Relaxed point defects in V8GaC4 (C2/m)

Each is one defect in a periodic cell, named by the atoms that it adds and removes. Nearby atoms may have rearranged, and its site needn't be the most stable one. Unless it was free, the lattice is the bulk crystal's, which may come from another functional.

One Ga vacancy (C20Ga4V40), relaxed in r2SCAN:
64
Lattice="-5.9116 0 7.3567 -6.8654 7.1544 -0.0112 -6.8654 -7.1544 -0.0112" pbc="T T T"
Ga -6.865 -4.375 -0.011
Ga -6.865 -1.458 -0.011
Ga -6.865 1.458 -0.011
Ga -6.865 4.375 -0.011
V -11.365 -1.427 0.528
V -11.365 1.427 0.528
V -4.519 -2.866 0.564
V -4.527 0 0.566
V -4.519 2.866 0.564
C -10.144 -2.854 1.209
C -3.303 -1.44 1.234
C -10.142 0 1.207
C -3.303 1.44 1.234
C -10.144 2.854 1.209
V -8.888 -4.296 1.817
V -8.891 -1.426 1.831
V -2.091 0 1.849
V -8.891 1.426 1.831
V -8.888 4.296 1.817
V -6.538 -2.864 2.468
V -13.387 -1.479 2.457
V -6.529 0 2.491
V -13.387 1.479 2.457
V -6.538 2.864 2.468
V -10.975 0 3.046
V -10.962 -2.865 3.065
V -4.117 -1.411 3.081
V -4.117 1.411 3.081
V -10.962 2.865 3.065
C -14.431 0 3.272
C -7.603 -4.289 3.388
C -7.597 -1.433 3.385
C -7.597 1.433 3.385
C -7.603 4.289 3.388
C -12.039 -4.289 3.947
C -12.046 -1.433 3.949
C -12.046 1.433 3.949
C -12.039 4.289 3.947
C -5.211 0 4.062
V -8.68 -2.865 4.269
V -15.525 -1.411 4.253
V -8.667 0 4.288
V -15.525 1.411 4.253
V -8.68 2.865 4.269
V -13.113 0 4.843
V -13.104 -2.864 4.866
V -6.255 -1.479 4.877
V -6.255 1.479 4.877
V -13.104 2.864 4.866
V -10.755 -4.296 5.518
V -10.752 -1.426 5.503
V -17.551 0 5.486
V -10.752 1.426 5.503
V -10.755 4.296 5.518
C -9.498 -2.854 6.126
C -16.339 -1.44 6.1
C -9.5 0 6.128
C -16.339 1.44 6.1
C -9.498 2.854 6.126
V -15.123 -2.866 6.77
V -8.278 -1.427 6.807
V -15.115 0 6.769
V -8.278 1.427 6.807
V -15.123 2.866 6.77
